Relaxed point defects in SrSn2Se5 (Cmcm)

Each is one defect in a periodic cell, named by the atoms that it adds and removes. Nearby atoms may have rearranged, and its site needn't be the most stable one. Unless it was free, the lattice is the bulk crystal's, which may come from another functional.

Sr in place of one Se atom (Se49Sn20Sr11, charge +2), relaxed in r2SCAN+rVV10:
80
Lattice="-9.7555 -6.5928 0 9.7555 -6.5928 0 0 0 16.3407" pbc="T T T"
Sr -0.002 -6.104 0.18
Se -3.731 -4.545 1.013
Se 3.732 -4.548 1.019
Se -1.982 -11.252 1.108
Se 1.978 -11.248 1.105
Sn -3.89 -9.396 1.631
Sn 3.884 -9.392 1.631
Sn -2.208 -2.462 1.596
Sn 2.21 -2.464 1.599
Sn -0.004 -9.51 1.767
Se 0.001 -0.95 1.792
Se -5.651 -7.355 1.968
Se 5.652 -7.358 1.97
Se -1.86 -7.563 2.152
Se 1.855 -7.562 2.154
Se -1.891 -3.741 3.934
Se 1.886 -3.74 3.94
Se -3.902 -10.384 4.078
Se 3.901 -10.385 4.075
Sr -7.782 -6.222 4.112
Sr 7.779 -6.219 4.113
Se 0 -10.483 4.184
Sr -3.851 -6.131 4.204
Sr 3.846 -6.127 4.201
Sr -0.002 -6.227 4.373
Se -5.854 -7.48 6.218
Se 5.852 -7.48 6.216
Se -0.001 -0.869 6.197
Se -1.964 -7.49 6.334
Se 1.964 -7.49 6.334
Sn -1.944 -2.713 6.491
Sn 1.94 -2.713 6.493
Sn -3.915 -9.319 6.558
Sn -0.001 -9.331 6.627
Sn 3.912 -9.319 6.556
Se -3.891 -4.521 7.089
Se -0.002 -4.514 7.084
Se 3.889 -4.522 7.091
Se -1.961 -11.126 7.163
Se 1.959 -11.126 7.161
Se -3.915 -8.67 9.215
Se 3.917 -8.669 9.215
Se -1.941 -2.056 9.156
Se 1.944 -2.056 9.155
Se 0.002 -8.659 9.268
Sn -1.958 -10.473 9.829
Sn 1.962 -10.474 9.828
Sn -3.875 -3.855 9.82
Sn 3.877 -3.857 9.819
Sn 0.001 -3.843 9.798
Se 0.002 -12.311 10.089
Se -5.822 -5.697 10.08
Se -1.93 -5.683 10.069
Se 1.93 -5.685 10.07
Se 5.824 -5.698 10.08
Sr -3.893 -7.033 12.171
Sr 0.001 -7.024 12.209
Sr 3.896 -7.032 12.168
Sr -7.782 -6.88 12.222
Sr 7.786 -6.879 12.223
Se -3.859 -2.74 12.243
Se 3.86 -2.741 12.241
Se 0 -2.631 12.225
Se -1.963 -9.449 12.31
Se 1.964 -9.447 12.31
Se 2.011 -5.759 14.217
Se -2.008 -5.748 14.213
Se -5.751 -5.752 14.419
Se 5.75 -5.758 14.423
Se 0.002 -12.359 14.461
Sn -3.872 -3.872 14.647
Sn 3.876 -3.872 14.645
Sn 0.01 -3.556 14.639
Sn -2.014 -10.591 14.733
Sn 2.015 -10.586 14.732
Se -2.152 -1.88 15.309
Se 2.166 -1.879 15.31
Se -0.001 -8.854 15.39
Se -3.836 -8.715 15.372
Se 3.842 -8.713 15.372

Sr in place of one Se atom (Se49Sn20Sr11, charge +4), relaxed in r2SCAN+rVV10:
80
Lattice="-9.7555 -6.5928 0 9.7555 -6.5928 0 0 0 16.3407" pbc="T T T"
Sr 0.012 -6.067 0.302
Se -3.765 -4.525 0.967
Se 3.761 -4.527 0.968
Se -1.986 -11.245 1.103
Se 1.98 -11.24 1.103
Sn -3.884 -9.392 1.667
Sn 3.88 -9.392 1.668
Sn -2.172 -2.517 1.707
Sn 2.172 -2.518 1.709
Sn -0.006 -9.518 1.771
Se -5.7 -7.382 1.915
Se 5.698 -7.385 1.917
Se 0 -0.951 1.852
Se -1.869 -7.561 2.155
Se 1.865 -7.568 2.164
Se -1.872 -3.844 3.941
Se 1.867 -3.843 3.944
Se -3.941 -10.392 4.088
Se 3.938 -10.392 4.087
Sr -7.785 -6.186 4.134
Sr 7.779 -6.187 4.131
Se -0.005 -10.455 4.191
Sr -3.871 -6.194 4.216
Sr 3.866 -6.193 4.214
Sr -0.003 -6.353 4.394
Se -5.86 -7.493 6.213
Se 5.858 -7.491 6.213
Se -0.001 -0.924 6.165
Se -1.981 -7.491 6.386
Se 1.979 -7.49 6.386
Sn -1.969 -2.73 6.471
Sn 1.965 -2.73 6.472
Sn -3.916 -9.325 6.576
Sn 3.914 -9.324 6.576
Sn -0.001 -9.326 6.65
Se -0.002 -4.554 7.013
Se -3.908 -4.544 7.089
Se 3.906 -4.545 7.09
Se -1.954 -11.132 7.156
Se 1.954 -11.131 7.158
Se -1.935 -2.093 9.106
Se 1.937 -2.09 9.106
Se -3.92 -8.673 9.243
Se 3.923 -8.673 9.245
Se 0.002 -8.679 9.291
Sn 0.002 -3.927 9.642
Sn -1.975 -10.488 9.802
Sn 1.98 -10.489 9.804
Sn -3.875 -3.863 9.812
Sn 3.877 -3.861 9.81
Se 0.002 -12.299 10.069
Se -5.794 -5.718 10.08
Se -1.936 -5.696 10.107
Se 1.939 -5.697 10.106
Se 5.798 -5.716 10.078
Se 0.002 -2.438 11.938
Sr 0.003 -7.167 12.161
Sr -3.879 -7.018 12.221
Sr 3.887 -7.019 12.215
Sr -7.753 -6.739 12.23
Sr 7.759 -6.739 12.228
Se -2.009 -9.49 12.326
Se 2.017 -9.49 12.328
Se -3.799 -2.706 12.268
Se 3.806 -2.706 12.265
Sn 0.003 -3.537 14.148
Se -1.806 -5.519 14.237
Se 1.812 -5.52 14.228
Se 0.001 -12.37 14.497
Se -5.734 -5.738 14.464
Se 5.735 -5.741 14.461
Sn -3.937 -3.768 14.674
Sn 3.938 -3.769 14.672
Sn -1.991 -10.575 14.761
Sn 1.99 -10.573 14.763
Se -1.932 -2.029 15.346
Se 1.934 -2.027 15.342
Se 0 -8.805 15.413
Se -3.788 -8.661 15.394
Se 3.787 -8.659 15.396

Sr in place of one Se atom (Se49Sn20Sr11, charge -2), relaxed in r2SCAN+rVV10:
80
Lattice="-9.7555 -6.5928 0 9.7555 -6.5928 0 0 0 16.3407" pbc="T T T"
Sr 0.022 -5.897 0.238
Se -3.936 -4.623 0.952
Se 3.924 -4.636 0.952
Se -2.042 -11.111 1.106
Se 2.026 -11.115 1.106
Sn -1.757 -2.664 1.505
Sn 1.752 -2.654 1.501
Sn -4.061 -9.384 1.594
Sn 4.044 -9.38 1.594
Sn -0.008 -9.427 1.778
Se -5.877 -7.526 1.981
Se 5.875 -7.53 1.973
Se 0.002 -0.516 1.957
Se -1.857 -7.482 2.129
Se 1.865 -7.497 2.139
Se -3.85 -10.426 4.086
Se 3.86 -10.429 4.085
Sr -7.802 -6.3 4.145
Sr 7.802 -6.306 4.135
Sr -3.899 -6.174 4.09
Sr 3.904 -6.17 4.08
Se -1.931 -3.814 4.1
Se 1.943 -3.813 4.098
Se 0.001 -10.49 4.186
Sr 0.002 -6.187 4.387
Se -5.832 -7.543 6.219
Se 5.832 -7.541 6.216
Se -0.001 -0.952 6.25
Se -1.984 -7.53 6.284
Se 1.987 -7.529 6.285
Sn -3.922 -9.384 6.534
Sn 3.918 -9.38 6.53
Sn -1.951 -2.825 6.505
Sn 1.946 -2.827 6.504
Sn -0.002 -9.337 6.591
Se -1.942 -11.158 7.186
Se 1.939 -11.155 7.183
Se -3.935 -4.596 7.181
Se -0.003 -4.626 7.205
Se 3.928 -4.6 7.183
Se -1.96 -2.101 9.139
Se 1.959 -2.1 9.136
Se -3.905 -8.666 9.195
Se 0.002 -8.666 9.241
Se 3.907 -8.67 9.197
Sn -1.967 -10.465 9.834
Sn 1.968 -10.467 9.835
Sn -3.909 -3.879 9.819
Sn 0.001 -3.894 9.787
Sn 3.91 -3.875 9.819
Se -0.001 -12.292 10.132
Se -5.857 -5.73 10.124
Se -1.957 -5.718 10.137
Se 1.957 -5.715 10.137
Se 5.858 -5.727 10.127
Se 0.003 -2.647 12.131
Sr 3.91 -7.033 12.239
Sr -7.785 -6.925 12.25
Sr 7.788 -6.931 12.247
Se -3.883 -2.774 12.209
Se 3.887 -2.766 12.205
Se -1.939 -9.395 12.29
Se 1.932 -9.398 12.29
Sr -3.907 -7.021 12.251
Sr 0 -6.958 12.275
Se 2.017 -5.712 14.237
Se -5.784 -5.66 14.333
Se -2.009 -5.705 14.253
Se 5.781 -5.669 14.331
Se -0.003 -12.261 14.462
Sn 0.007 -3.375 14.634
Sn -3.853 -3.814 14.706
Sn 3.859 -3.817 14.699
Sn -2.021 -10.49 14.752
Sn 2.015 -10.489 14.756
Se -2.144 -1.755 15.125
Se 2.159 -1.755 15.127
Se -3.871 -8.621 15.304
Se 3.87 -8.624 15.303
Se -0.001 -8.728 15.38

Sr in place of one Se atom (Se49Sn20Sr11, charge +3, atomic moments summing to 0.6 μB), relaxed in r2SCAN+rVV10:
80
Lattice="-9.7555 -6.5928 0 9.7555 -6.5928 0 0 0 16.3407" pbc="T T T"
Sr 0.011 -6.048 0.256
Se -3.769 -4.536 1
Se 3.766 -4.537 1
Se -1.984 -11.221 1.096
Se 1.977 -11.218 1.095
Sn -3.891 -9.375 1.648
Sn 3.886 -9.377 1.648
Sn -2.194 -2.492 1.664
Sn 2.195 -2.492 1.664
Sn -0.005 -9.489 1.756
Se 0 -0.951 1.837
Se -5.683 -7.354 1.947
Se 5.682 -7.36 1.951
Se 1.864 -7.551 2.165
Se -1.865 -7.545 2.157
Se -1.881 -3.805 3.937
Se 1.876 -3.803 3.939
Se -3.923 -10.383 4.08
Se 3.921 -10.386 4.078
Sr -7.788 -6.195 4.123
Sr 7.783 -6.194 4.123
Se -0.002 -10.449 4.177
Sr -3.865 -6.166 4.209
Sr 3.861 -6.162 4.208
Sr -0.002 -6.301 4.389
Se -5.859 -7.491 6.212
Se 5.857 -7.49 6.212
Se -0.002 -0.906 6.183
Se -1.978 -7.497 6.363
Se 1.976 -7.498 6.363
Sn -1.959 -2.728 6.483
Sn 1.955 -2.728 6.484
Sn -3.918 -9.329 6.564
Sn -0.002 -9.329 6.637
Sn 3.915 -9.329 6.562
Se -0.003 -4.536 7.049
Se -1.956 -11.138 7.148
Se 1.954 -11.136 7.148
Se -3.9 -4.542 7.09
Se 3.898 -4.542 7.09
Se -1.945 -2.073 9.128
Se 1.947 -2.07 9.128
Se -3.912 -8.679 9.226
Se 3.914 -8.679 9.226
Se 0.003 -8.682 9.278
Sn 0.003 -3.88 9.708
Sn -1.967 -10.495 9.808
Sn 1.971 -10.496 9.809
Sn -3.875 -3.86 9.819
Sn 3.876 -3.86 9.817
Se 0.001 -12.319 10.084
Se -5.804 -5.715 10.082
Se -1.932 -5.687 10.094
Se 1.934 -5.689 10.093
Se 5.807 -5.713 10.08
Se 0.001 -2.525 12.061
Sr 0.002 -7.117 12.182
Sr -3.886 -7.024 12.204
Sr 3.893 -7.027 12.2
Sr -7.766 -6.803 12.239
Sr 7.77 -6.804 12.239
Se -1.991 -9.475 12.309
Se 1.994 -9.475 12.31
Se -3.824 -2.728 12.264
Se 3.827 -2.725 12.26
Se 1.915 -5.652 14.219
Se -1.909 -5.649 14.225
Sn 0.004 -3.599 14.332
Se -5.757 -5.741 14.447
Se 5.757 -5.744 14.447
Se 0.001 -12.352 14.484
Sn -1.995 -10.566 14.745
Sn 1.995 -10.563 14.747
Sn -3.902 -3.823 14.674
Sn 3.906 -3.821 14.67
Se -2.028 -1.97 15.347
Se 2.035 -1.967 15.344
Se 0 -8.798 15.388
Se -3.822 -8.682 15.377
Se 3.826 -8.681 15.378

Sr in place of one Se atom (Se49Sn20Sr11, charge +1, atomic moments summing to 0.6 μB), relaxed in r2SCAN+rVV10:
80
Lattice="-9.7555 -6.5928 0 9.7555 -6.5928 0 0 0 16.3407" pbc="T T T"
Sr 0.031 -6.071 0.204
Se 3.853 -4.587 0.977
Se -3.72 -4.522 1.026
Se -2.018 -11.201 1.09
Se 1.965 -11.228 1.084
Sn 2.047 -2.573 1.513
Sn -3.952 -9.372 1.607
Sn 3.891 -9.392 1.643
Sn -2.183 -2.411 1.611
Sn -0.017 -9.495 1.773
Se -0.097 -0.801 1.819
Se -5.748 -7.411 1.94
Se 5.632 -7.354 1.982
Se 1.854 -7.552 2.185
Se -1.849 -7.54 2.155
Se -1.926 -3.742 3.955
Se 1.893 -3.72 4.027
Se -3.873 -10.376 4.082
Se 3.868 -10.431 4.077
Sr -7.797 -6.309 4.098
Sr 7.77 -6.22 4.126
Se 0.023 -10.507 4.18
Sr -3.874 -6.165 4.159
Sr 3.842 -6.082 4.199
Sr -0.001 -6.175 4.398
Se -5.844 -7.483 6.241
Se 5.84 -7.494 6.218
Se -0.009 -0.884 6.23
Se -1.964 -7.499 6.319
Se 1.972 -7.504 6.324
Sn 3.917 -9.338 6.541
Sn -1.937 -2.726 6.5
Sn 1.947 -2.745 6.513
Sn -3.92 -9.329 6.553
Sn -0.002 -9.333 6.608
Se 1.959 -11.142 7.149
Se -3.883 -4.538 7.098
Se -0.014 -4.528 7.137
Se 3.908 -4.548 7.137
Se -1.959 -11.134 7.152
Se -3.902 -8.679 9.213
Se 3.916 -8.682 9.205
Se -1.944 -2.069 9.179
Se 1.947 -2.073 9.178
Se 0.006 -8.672 9.253
Sn -1.953 -10.484 9.817
Sn 1.967 -10.484 9.819
Sn -3.876 -3.867 9.82
Sn -0.001 -3.863 9.813
Sn 3.892 -3.876 9.812
Se 0.011 -12.317 10.098
Se -5.818 -5.706 10.097
Se -1.942 -5.703 10.098
Se 1.935 -5.706 10.083
Se 5.843 -5.715 10.086
Sr -3.884 -7.045 12.206
Sr 0.006 -6.994 12.234
Sr 3.902 -7.025 12.176
Sr -7.774 -6.928 12.222
Sr 7.794 -6.903 12.219
Se 3.882 -2.768 12.219
Se -3.869 -2.745 12.247
Se -0.008 -2.651 12.216
Se -1.932 -9.436 12.289
Se 1.957 -9.428 12.296
Se -1.987 -5.729 14.243
Se 2.025 -5.747 14.234
Se 0.007 -12.338 14.435
Se 5.78 -5.75 14.375
Se -5.748 -5.733 14.418
Sn -2.009 -10.567 14.713
Sn 2.011 -10.564 14.716
Sn -3.851 -3.869 14.657
Sn 3.887 -3.867 14.651
Sn 0.053 -3.479 14.683
Se 2.184 -1.816 15.187
Se -3.836 -8.691 15.322
Se -2.131 -1.862 15.291
Se 0.004 -8.815 15.376
Se 3.85 -8.705 15.379

Sr in place of one Se atom (Se49Sn20Sr11, charge -1, atomic moments summing to 0.7 μB), loosely relaxed in r2SCAN+rVV10:
80
Lattice="-9.7555 -6.5928 0 9.7555 -6.5928 0 0 0 16.3407" pbc="T T T"
Sr 0.013 -5.933 0.261
Se -3.915 -4.622 0.957
Se 3.887 -4.62 0.965
Se -2.025 -11.138 1.105
Se 2.017 -11.134 1.104
Sn -1.8 -2.649 1.496
Sn 1.824 -2.608 1.511
Sn -4.029 -9.396 1.611
Sn 4.022 -9.391 1.605
Sn -0.005 -9.442 1.79
Se 5.86 -7.523 1.95
Se 0.011 -0.554 1.905
Se -5.841 -7.504 1.959
Se -1.86 -7.506 2.146
Se 1.865 -7.514 2.151
Se -3.856 -10.431 4.087
Se 3.868 -10.427 4.084
Sr -7.797 -6.293 4.131
Sr 7.8 -6.308 4.121
Sr -3.89 -6.169 4.115
Sr 3.898 -6.177 4.104
Se -1.922 -3.804 4.07
Se 1.936 -3.807 4.06
Se -0.001 -10.504 4.188
Sr 0.001 -6.197 4.397
Se -5.838 -7.543 6.214
Se 5.838 -7.54 6.213
Se -0.002 -0.95 6.235
Se -1.986 -7.53 6.298
Se 1.986 -7.528 6.297
Sn -3.922 -9.378 6.541
Sn 3.918 -9.375 6.537
Sn -1.951 -2.817 6.494
Sn 1.943 -2.815 6.491
Sn -0.002 -9.34 6.596
Se -1.945 -11.155 7.184
Se 1.942 -11.154 7.181
Se -3.931 -4.595 7.164
Se -0.001 -4.612 7.186
Se 3.919 -4.593 7.163
Se -1.953 -2.102 9.139
Se 1.952 -2.103 9.136
Se -3.911 -8.665 9.201
Se 0.001 -8.67 9.246
Se 3.912 -8.669 9.202
Sn -1.97 -10.464 9.835
Sn 1.97 -10.466 9.833
Sn -3.903 -3.878 9.815
Sn 0 -3.897 9.783
Sn 3.903 -3.874 9.817
Se -0.002 -12.291 10.124
Se -5.85 -5.724 10.12
Se -1.956 -5.718 10.128
Se 1.956 -5.714 10.13
Se 5.847 -5.722 10.125
Se 0.003 -2.645 12.141
Sr -3.899 -7.007 12.248
Sr 3.899 -7.023 12.242
Sr -7.785 -6.913 12.237
Sr 7.784 -6.923 12.235
Se -3.885 -2.769 12.217
Se 3.884 -2.756 12.216
Se -1.946 -9.394 12.297
Se 1.935 -9.399 12.296
Sr -0.001 -6.968 12.265
Se -1.979 -5.666 14.262
Se 1.982 -5.67 14.254
Se -5.783 -5.677 14.351
Se 5.776 -5.678 14.354
Se -0.002 -12.268 14.454
Sn -0.001 -3.38 14.625
Sn -2.015 -10.5 14.747
Sn 2.015 -10.498 14.75
Sn -3.875 -3.811 14.699
Sn 3.875 -3.81 14.691
Se -2.143 -1.764 15.134
Se 2.149 -1.767 15.148
Se -3.854 -8.626 15.328
Se 3.855 -8.623 15.319
Se 0.001 -8.747 15.395

Sr in place of one Sn atom (Se50Sn19Sr11, charge -2), relaxed in r2SCAN+rVV10:
80
Lattice="-9.7555 -6.5928 0 9.7555 -6.5928 0 0 0 16.3407" pbc="T T T"
Se -2.176 -11.194 0.948
Se 2.181 -11.195 0.947
Se -3.929 -4.461 1.018
Se 0.004 -4.521 1.032
Se 3.932 -4.454 1.017
Sr 0.004 -9.252 1.567
Sn -3.862 -9.235 1.629
Sn 3.867 -9.24 1.628
Sn -1.956 -2.724 1.641
Sn 1.96 -2.72 1.643
Se -5.879 -7.486 1.984
Se 5.886 -7.491 1.987
Se 2.16 -7.29 2.049
Se 0.002 -0.883 1.957
Se -2.151 -7.292 2.053
Se -3.898 -10.409 4.091
Se 3.905 -10.411 4.09
Sr 0.003 -6.29 4.093
Sr -7.815 -6.192 4.091
Sr 7.82 -6.19 4.09
Se -1.925 -3.854 4.094
Se 1.934 -3.854 4.094
Se 0.004 -10.464 4.222
Sr -3.942 -6.191 4.175
Sr 3.947 -6.191 4.175
Se -5.88 -7.516 6.226
Se 5.887 -7.514 6.226
Se 0.004 -0.921 6.221
Se -1.946 -7.517 6.269
Se 1.952 -7.518 6.271
Sn -3.897 -9.345 6.521
Sn 3.903 -9.343 6.521
Sn -1.938 -2.76 6.519
Sn 1.943 -2.762 6.52
Sn 0.002 -9.398 6.559
Se 3.902 -4.553 7.15
Se -1.973 -11.169 7.199
Se 1.978 -11.166 7.201
Se 0.001 -4.566 7.163
Se -3.898 -4.55 7.153
Se -3.915 -8.669 9.184
Se 0.005 -8.691 9.199
Se 3.923 -8.667 9.184
Se -1.945 -2.075 9.189
Se 1.956 -2.073 9.189
Sn -1.967 -10.487 9.803
Sn 1.977 -10.487 9.806
Sn -3.894 -3.87 9.822
Sn 0.006 -3.861 9.83
Sn 3.903 -3.873 9.819
Se 0.004 -12.331 10.116
Se -5.812 -5.733 10.117
Se -1.936 -5.703 10.141
Se 1.942 -5.707 10.141
Se 5.82 -5.734 10.116
Se -1.972 -9.43 12.21
Se 1.974 -9.429 12.211
Sr -3.883 -7.01 12.248
Sr 3.891 -7.009 12.249
Se -3.871 -2.76 12.245
Se 3.876 -2.762 12.241
Sr 0.003 -7.055 12.258
Sr -7.799 -6.935 12.254
Sr 7.807 -6.933 12.254
Se 0.001 -2.743 12.252
Se -5.815 -5.686 14.295
Se 5.823 -5.685 14.295
Se 0.003 -12.296 14.401
Se -1.944 -5.676 14.373
Se 1.953 -5.679 14.374
Sn -1.949 -10.446 14.729
Sn 1.962 -10.448 14.73
Sn 0.007 -3.851 14.7
Sn -3.905 -3.842 14.708
Sn 3.915 -3.842 14.705
Se 0.006 -8.595 15.036
Se -3.902 -8.609 15.24
Se 3.912 -8.61 15.241
Se -1.937 -2.043 15.306
Se 1.952 -2.041 15.309

Sr in place of one Sn atom (Se50Sn19Sr11, charge -1, atomic moments summing to 0.7 μB), relaxed in r2SCAN+rVV10:
80
Lattice="-9.7555 -6.5928 0 9.7555 -6.5928 0 0 0 16.3407" pbc="T T T"
Se -2.185 -11.179 0.956
Se 2.179 -11.184 0.957
Se -3.903 -4.459 1.029
Se 0.003 -4.524 1.035
Se 3.904 -4.449 1.025
Sn -3.887 -9.23 1.623
Sr 0 -9.24 1.572
Sn 3.878 -9.236 1.625
Sn -1.939 -2.707 1.643
Sn 1.941 -2.702 1.642
Se -5.891 -7.46 1.968
Se 5.893 -7.469 1.969
Se -2.164 -7.275 2.049
Se 2.165 -7.279 2.048
Se -0.001 -0.854 1.956
Se -3.889 -10.378 4.087
Se 3.891 -10.38 4.089
Sr 0.003 -6.255 4.111
Sr -7.82 -6.184 4.115
Sr 7.822 -6.182 4.114
Se -1.933 -3.827 4.094
Se 1.937 -3.825 4.093
Se 0.002 -10.434 4.225
Sr -3.952 -6.168 4.193
Sr 3.953 -6.169 4.189
Se -5.877 -7.506 6.236
Se 5.883 -7.504 6.236
Se 0.003 -0.912 6.237
Se -1.946 -7.505 6.267
Se 1.951 -7.505 6.27
Sn -3.897 -9.331 6.53
Sn 3.903 -9.33 6.531
Sn -1.939 -2.748 6.53
Sn 1.944 -2.75 6.53
Sn 0.003 -9.377 6.571
Se -3.898 -4.544 7.142
Se 3.903 -4.547 7.139
Se -1.97 -11.16 7.186
Se 1.978 -11.16 7.187
Se 0.002 -4.557 7.154
Se -3.913 -8.679 9.195
Se 0.004 -8.701 9.219
Se 3.922 -8.675 9.196
Se -1.949 -2.085 9.201
Se 1.959 -2.084 9.201
Sn -1.968 -10.507 9.796
Sn 1.978 -10.506 9.797
Sn -3.896 -3.889 9.815
Sn 0.006 -3.874 9.828
Sn 3.906 -3.892 9.812
Se 0.005 -12.344 10.102
Se 5.822 -5.751 10.102
Se -5.813 -5.748 10.105
Se -1.934 -5.716 10.126
Se 1.942 -5.719 10.127
Se -1.968 -9.447 12.211
Se 1.984 -9.446 12.213
Sr 0.006 -7.063 12.245
Sr -3.88 -7.018 12.232
Sr 3.894 -7.016 12.233
Sr -7.799 -6.943 12.244
Sr 7.811 -6.942 12.246
Se -3.867 -2.777 12.244
Se 3.88 -2.778 12.242
Se 0.007 -2.762 12.256
Se -5.812 -5.701 14.295
Se 5.821 -5.699 14.295
Se 0.006 -12.316 14.407
Se -1.939 -5.701 14.374
Se 1.954 -5.701 14.376
Sn -1.946 -10.464 14.718
Sn 1.959 -10.464 14.72
Sn -3.892 -3.865 14.697
Sn 0.008 -3.866 14.698
Sn 3.908 -3.86 14.697
Se 0.007 -8.61 15.039
Se -3.905 -8.624 15.242
Se 3.919 -8.631 15.247
Se -1.937 -2.057 15.304
Se 1.948 -2.052 15.304

Sn in place of one Se atom (Se49Sn21Sr10, charge -2), loosely relaxed in r2SCAN+rVV10:
80
Lattice="-9.7555 -6.5928 0 9.7555 -6.5928 0 0 0 16.3407" pbc="T T T"
Se 1.753 -10.953 1.014
Se -1.832 -10.925 1.031
Se 4.111 -4.534 1.037
Sn -0.026 -4.928 1.086
Se -4.098 -4.475 1.07
Sn -3.905 -9.201 1.529
Sn -0.015 -9.025 1.513
Sn 3.853 -9.141 1.564
Sn -2.012 -2.707 1.691
Sn 1.955 -2.737 1.657
Se -5.947 -7.429 1.93
Se 5.989 -7.356 1.95
Se -1.891 -7.083 1.891
Se 1.78 -6.966 1.868
Se 0.005 -0.861 1.995
Se 0.025 -10.229 4.037
Se 3.921 -10.374 4.11
Se -3.882 -10.315 4.073
Sr -3.928 -6.166 4.102
Sr -7.823 -6.146 4.093
Sr 3.932 -6.144 4.069
Sr 7.843 -6.123 4.094
Se -1.934 -3.807 4.192
Se 1.943 -3.795 4.19
Sr -0.004 -6.209 4.407
Se -5.858 -7.48 6.239
Se 5.855 -7.491 6.224
Se 0.002 -0.877 6.25
Se -1.999 -7.506 6.285
Se 2.016 -7.507 6.261
Sn 3.935 -9.374 6.524
Sn -3.938 -9.349 6.534
Sn 0.008 -9.345 6.526
Sn -1.946 -2.722 6.571
Sn 1.948 -2.728 6.572
Se -1.953 -11.151 7.123
Se 1.946 -11.168 7.139
Se -3.889 -4.566 7.195
Se 0.004 -4.553 7.209
Se 3.901 -4.565 7.18
Se -3.889 -8.712 9.209
Se 0.002 -8.711 9.19
Se 3.906 -8.721 9.205
Se -1.953 -2.111 9.246
Se 1.962 -2.118 9.248
Sn -1.94 -10.535 9.789
Sn 1.949 -10.535 9.786
Sn -3.908 -3.936 9.824
Sn 0.002 -3.939 9.833
Sn 3.929 -3.934 9.823
Se 0.001 -12.376 10.118
Se -5.869 -5.78 10.126
Se -1.949 -5.778 10.126
Se 1.966 -5.768 10.12
Se 5.879 -5.782 10.118
Se -1.947 -9.418 12.205
Se 1.948 -9.436 12.201
Sr 3.942 -7.077 12.22
Sr -3.929 -7.045 12.23
Sr 0.009 -7.02 12.245
Se -3.881 -2.864 12.243
Se 3.903 -2.853 12.242
Sr 7.821 -7.053 12.269
Sr -7.806 -7.048 12.286
Se 0.008 -2.861 12.267
Se -2.043 -5.785 14.293
Se 2.06 -5.794 14.278
Se -0.001 -12.293 14.357
Se -5.893 -5.728 14.388
Se 5.913 -5.724 14.364
Sn -1.942 -10.454 14.676
Sn 1.967 -10.45 14.693
Sn 0.021 -3.968 14.699
Sn -3.902 -3.92 14.733
Sn 3.915 -3.931 14.716
Se 0.001 -8.578 15.121
Se -3.917 -8.636 15.184
Se 3.938 -8.628 15.152
Se 1.999 -2.112 15.24
Se -1.964 -2.125 15.281

Sn in place of one Se atom (Se49Sn21Sr10, charge -3, atomic moments summing to 0.7 μB), relaxed in r2SCAN+rVV10:
80
Lattice="-9.7555 -6.5928 0 9.7555 -6.5928 0 0 0 16.3407" pbc="T T T"
Se 1.783 -10.959 1.024
Se -1.827 -10.938 1.035
Se 4.091 -4.495 1.043
Sn -0.025 -4.886 1.108
Se -4.084 -4.461 1.057
Sn -3.902 -9.146 1.547
Sn -0.006 -9.01 1.507
Sn 3.862 -9.118 1.575
Sn -2.004 -2.621 1.681
Sn 1.955 -2.643 1.663
Se -6.002 -7.307 1.914
Se 6.009 -7.256 1.918
Se -1.835 -6.964 1.86
Se 1.778 -6.899 1.853
Se -0.004 -0.762 1.987
Sr 3.924 -6.154 4.044
Se -3.912 -10.355 4.116
Se 3.935 -10.404 4.135
Se 0.019 -10.245 4.05
Sr -3.923 -6.185 4.066
Sr -7.831 -6.128 4.114
Sr 7.839 -6.105 4.113
Se -1.929 -3.81 4.19
Se 1.934 -3.795 4.195
Sr 0 -6.212 4.401
Se -5.851 -7.502 6.234
Se 5.85 -7.506 6.215
Se -2.003 -7.52 6.271
Se 2.017 -7.532 6.256
Se -0.001 -0.898 6.258
Sn -3.937 -9.38 6.534
Sn -0.001 -9.36 6.523
Sn 3.942 -9.396 6.527
Sn -1.953 -2.744 6.564
Sn 1.951 -2.745 6.573
Se -1.951 -11.176 7.149
Se 1.944 -11.176 7.153
Se -3.891 -4.596 7.201
Se -0.001 -4.568 7.226
Se 3.904 -4.589 7.197
Se -3.896 -8.729 9.209
Se 0.009 -8.719 9.186
Se 3.903 -8.723 9.205
Se -1.945 -2.123 9.239
Se 1.955 -2.113 9.243
Sn -1.939 -10.537 9.795
Sn 1.954 -10.539 9.793
Sn -3.909 -3.94 9.819
Sn 0.009 -3.943 9.844
Sn 3.913 -3.94 9.824
Se 0.004 -12.38 10.117
Se -5.863 -5.791 10.128
Se -1.944 -5.78 10.139
Se 1.958 -5.787 10.137
Se 5.871 -5.783 10.125
Se -1.945 -9.455 12.206
Se 1.952 -9.463 12.203
Sr -3.923 -7.076 12.235
Sr 0.007 -7.054 12.249
Sr 3.939 -7.099 12.227
Se -3.873 -2.877 12.228
Se 3.899 -2.868 12.231
Sr -7.803 -7.054 12.281
Sr 7.819 -7.059 12.272
Se 0.01 -2.865 12.273
Se -2.03 -5.798 14.28
Se 2.045 -5.805 14.268
Se 0.004 -12.327 14.367
Se -5.876 -5.751 14.38
Se 5.891 -5.748 14.368
Sn -1.945 -10.487 14.703
Sn 1.968 -10.481 14.71
Sn 0.015 -3.957 14.711
Sn -3.895 -3.928 14.733
Sn 3.907 -3.936 14.723
Se -3.909 -8.651 15.147
Se 0.004 -8.601 15.107
Se 3.925 -8.645 15.132
Se -1.98 -2.096 15.238
Se 2.003 -2.091 15.219
